Relaxed structures: I4/mcm CuAl2(101) on C2/m Al2O3(100)

3 cells of CuAl2(101) on 4 of Al2O3(100), with [010] along [010]; the film is strained by −2.5% and −3.1% in the plane and +3.4% along its normal. The learned potential PET-MAD placed the film on the substrate, for up to three pairs of terminations. DFT then relaxed up to 6 Å on each side of the interface, with the rest of the substrate held and the rest of the film rigid, and the same atoms of each slab alone.

The interface (106 Al, 21 Cu and 96 O atoms), relaxed in r2SCAN+rVV10:
223
Lattice="-5.8057 0 0 -2.9028 -11.2194 0 0 0 50.4" pbc="T T F"
O -7.257 -10.081 7.531
O -4.354 -10.081 7.531
O -4.354 -4.471 7.531
O -1.451 -4.471 7.531
O -7.258 -6.909 7.556
O -4.355 -6.909 7.556
O -4.355 -1.299 7.556
O -1.452 -1.299 7.556
Al -5.805 -5.686 7.79
Al -2.902 -5.686 7.79
Al -5.805 -0.076 7.79
Al -2.902 -0.076 7.79
Al -7.256 -8.501 8.37
Al -4.354 -8.501 8.37
Al -4.353 -2.891 8.37
Al -1.451 -2.891 8.37
O -5.805 -8.517 9.385
O -2.902 -8.517 9.385
O -5.805 -2.907 9.385
O -2.902 -2.907 9.385
O -5.805 -5.661 9.609
O -2.902 -5.661 9.609
O -5.805 -0.051 9.609
O -2.902 -0.051 9.609
Al -7.256 -5.697 10.575
Al -4.354 -5.697 10.575
Al -4.354 -0.087 10.575
Al -1.451 -0.087 10.575
Al -5.805 -8.421 11.266
Al -2.902 -8.421 11.266
Al -5.805 -2.812 11.266
Al -2.902 -2.812 11.266
O -7.256 -7.254 11.359
O -4.354 -7.254 11.359
O -4.354 -1.645 11.359
O -1.451 -1.645 11.359
O -7.256 -9.765 11.464
O -4.353 -9.765 11.464
O -4.353 -4.156 11.464
O -1.451 -4.156 11.464
O -5.806 -8.584 13.213
O -2.903 -8.584 13.213
O -5.806 -2.974 13.213
O -2.903 -2.974 13.213
O -5.806 -11.114 13.341
O -2.903 -11.114 13.341
O -5.806 -5.504 13.341
O -2.903 -5.504 13.341
Al -7.257 -9.935 13.383
Al -4.354 -9.935 13.383
Al -4.354 -4.326 13.383
Al -1.451 -4.326 13.383
Al -5.806 -7.057 14.15
Al -2.903 -7.057 14.15
Al -5.806 -1.448 14.15
Al -2.903 -1.448 14.15
O -7.257 -7.107 15.132
O -4.354 -7.107 15.132
O -4.354 -1.497 15.132
O -1.451 -1.497 15.132
O -7.257 -9.813 15.241
O -4.354 -9.813 15.241
O -4.354 -4.204 15.241
O -1.451 -4.204 15.241
Al -5.806 -9.863 16.223
Al -2.903 -9.863 16.223
Al -5.806 -4.253 16.223
Al -2.903 -4.253 16.223
Al -7.257 -6.985 16.991
Al -4.354 -6.985 16.991
O -5.806 -5.807 17.033
O -2.903 -5.807 17.033
Al -4.354 -1.375 16.991
Al -1.451 -1.375 16.991
O -5.806 -0.197 17.033
O -2.903 -0.197 17.033
O -5.806 -8.336 17.161
O -2.903 -8.336 17.161
O -5.806 -2.727 17.161
O -2.903 -2.727 17.161
O -7.257 -7.159 18.914
O -4.354 -7.159 18.914
O -4.354 -1.549 18.914
O -1.451 -1.549 18.914
O -7.257 -9.688 19.042
O -4.354 -9.688 19.042
O -4.354 -4.079 19.042
O -1.451 -4.079 19.042
Al -5.806 -8.51 19.084
Al -2.903 -8.51 19.084
Al -5.806 -2.901 19.084
Al -2.903 -2.901 19.084
Al -7.257 -5.632 19.852
Al -4.354 -5.632 19.852
Al -4.354 -0.022 19.852
Al -1.451 -0.022 19.852
O -5.806 -5.681 20.834
O -2.903 -5.681 20.834
O -5.806 -0.072 20.834
O -2.903 -0.072 20.834
O -5.806 -8.388 20.943
O -2.903 -8.388 20.943
O -5.806 -2.779 20.943
O -2.903 -2.779 20.943
Al -7.257 -8.438 21.925
Al -4.354 -8.438 21.925
Al -4.354 -2.828 21.925
Al -1.451 -2.828 21.925
Al -5.806 -11.169 22.693
Al -2.903 -11.169 22.693
O -7.257 -9.991 22.735
O -4.354 -9.991 22.735
Al -5.806 -5.559 22.693
Al -2.903 -5.559 22.693
O -4.354 -4.381 22.735
O -1.451 -4.381 22.735
O -7.257 -6.911 22.863
O -4.354 -6.911 22.863
O -4.354 -1.302 22.863
O -1.451 -1.302 22.863
O -5.803 -5.73 24.613
O -2.904 -5.729 24.607
O -5.798 -0.119 24.619
O -2.904 -0.12 24.626
O -5.805 -8.257 24.735
O -2.896 -8.254 24.715
O -5.8 -2.627 24.744
Al -7.256 -7.078 24.787
Al -4.35 -7.082 24.786
O -2.903 -2.624 24.753
Al -4.353 -1.46 24.816
Al -1.446 -1.463 24.815
Al -5.81 -9.807 25.539
Al -2.881 -9.799 25.518
Al -5.798 -4.19 25.523
Al -2.911 -4.194 25.52
O -4.334 -9.861 26.477
O -7.259 -9.85 26.53
O -4.353 -4.217 26.501
O -1.454 -4.211 26.47
O -7.264 -6.979 26.643
O -4.342 -6.97 26.64
O -4.358 -1.338 26.715
O -1.434 -1.343 26.708
Al -5.802 -6.967 27.615
Al -2.901 -6.986 27.654
Al -5.801 -1.408 27.724
Al -2.893 -1.361 27.704
Al -4.374 -9.749 28.275
Al -1.447 -4.208 28.289
Al -7.209 -9.731 28.392
O -2.92 -8.585 28.439
O -5.77 -8.532 28.437
Al -4.36 -4.224 28.36
O -5.772 -10.994 28.519
O -5.827 -5.434 28.479
O -2.885 -5.42 28.477
O -5.808 -2.99 28.494
O -2.901 -2.953 28.527
O -2.893 -11.065 28.725
Al -8.538 -11.059 30.766
Al -3.083 -3.113 31.126
Al -5.9 -6.967 31.19
Cu -7.047 -9.18 31.304
Cu -4.074 -5.347 31.329
Cu -1.161 -1.714 31.43
Al -3.037 -0.171 31.599
Al -3.129 -7.624 31.672
Al -6.035 -3.929 31.737
Al -5.029 -9.099 32.918
Al -2.135 -5.371 32.979
Al -4.978 -1.589 32.959
Cu -7.011 -7.662 33.331
Cu -1.196 -0.149 33.297
Cu -4.097 -3.883 33.359
Al -7.943 -9.919 33.535
Al -5.013 -6.154 33.634
Al -2.11 -2.424 33.654
Al -3.177 -7.62 34.876
Al -6.084 -3.888 34.893
Al -3.18 -0.125 34.882
Cu -4.058 -9.904 35.204
Cu -6.965 -6.187 35.24
Cu -4.072 -2.419 35.246
Al -6.073 -8.487 35.533
Al -0.272 -0.982 35.535
Al -3.163 -4.729 35.555
Al -7.89 -9.931 36.845
Al -4.987 -6.191 36.845
Al -2.084 -2.451 36.845
Cu -4.09 -8.484 37.151
Cu -6.993 -4.745 37.151
Cu -4.09 -1.005 37.151
Al -4.989 -10.777 37.456
Al -2.087 -7.037 37.456
Al -4.989 -3.297 37.456
Al -6.048 -8.473 38.786
Al -3.145 -4.733 38.786
Al -6.048 -0.993 38.786
Cu -6.955 -10.765 39.068
Cu -4.053 -7.025 39.068
Cu -1.15 -3.285 39.068
Al -3.151 -9.323 39.393
Al -6.054 -5.583 39.393
Al -3.151 -1.843 39.393
Al -5.008 -10.779 40.68
Al -2.105 -7.039 40.68
Al -5.008 -3.3 40.68
Cu -6.974 -9.287 40.992
Cu -4.072 -5.548 40.992
Cu -1.169 -1.808 40.992
Al -4.965 -7.83 41.353
Al -2.062 -4.091 41.353
Al -4.965 -0.351 41.353
Al -3.029 -9.238 42.72
Al -5.932 -5.499 42.72
Al -3.029 -1.759 42.72
Cu -6.925 -7.738 42.999
Cu -4.022 -3.999 42.999
Cu -1.119 -0.259 42.999
Al -5.82 -9.9 43.17
Al -2.917 -6.16 43.17
Al -5.82 -2.42 43.17

The strained slab of I4/mcm CuAl2(101) alone (42 Al and 21 Cu atoms), relaxed in r2SCAN+rVV10:
63
Lattice="-5.8057 0 0 -2.9028 -11.2194 0 0 0 25.6" pbc="T T F"
Al -2.976 -10.555 6.748
Al -5.879 -6.816 6.748
Al -2.976 -3.076 6.748
Cu -6.932 -9.014 6.983
Cu -4.029 -5.275 6.983
Cu -1.126 -1.535 6.983
Al -3.063 -7.524 7.27
Al -5.966 -3.785 7.27
Al -3.063 -0.045 7.27
Al -4.967 -8.958 8.595
Al -2.064 -5.218 8.595
Al -4.967 -1.478 8.595
Cu -6.966 -7.506 8.977
Cu -4.063 -3.767 8.977
Cu -1.16 -0.027 8.977
Al -7.879 -9.776 9.256
Al -4.976 -6.036 9.256
Al -2.073 -2.296 9.256
Al -3.142 -7.489 10.528
Al -6.045 -3.749 10.528
Al -3.142 -0.01 10.528
Cu -4.031 -9.777 10.885
Cu -6.934 -6.037 10.885
Cu -4.031 -2.297 10.885
Al -6.039 -8.34 11.182
Al -3.136 -4.6 11.182
Al -0.233 -0.86 11.182
Al -7.867 -9.786 12.494
Al -4.964 -6.047 12.494
Al -2.061 -2.307 12.494
Cu -4.067 -8.34 12.8
Cu -6.969 -4.6 12.8
Cu -4.067 -0.86 12.8
Al -4.966 -10.632 13.105
Al -2.063 -6.892 13.105
Al -4.966 -3.152 13.105
Al -6.025 -8.328 14.436
Al -3.122 -4.588 14.436
Al -0.219 -0.848 14.436
Cu -6.932 -10.62 14.717
Cu -4.029 -6.881 14.717
Cu -1.127 -3.141 14.717
Al -3.128 -9.178 15.042
Al -6.031 -5.439 15.042
Al -3.128 -1.699 15.042
Al -4.985 -10.635 16.329
Al -2.082 -6.895 16.329
Al -4.985 -3.155 16.329
Cu -6.951 -9.143 16.642
Cu -4.048 -5.403 16.642
Cu -1.145 -1.663 16.642
Al -4.942 -7.686 17.002
Al -2.039 -3.946 17.002
Al -4.942 -0.206 17.002
Al -3.006 -9.094 18.369
Al -5.909 -5.354 18.369
Al -3.006 -1.614 18.369
Cu -6.902 -7.594 18.648
Cu -3.999 -3.854 18.648
Cu -1.096 -0.114 18.648
Al -5.797 -9.755 18.82
Al -2.894 -6.015 18.82
Al -5.797 -2.276 18.82
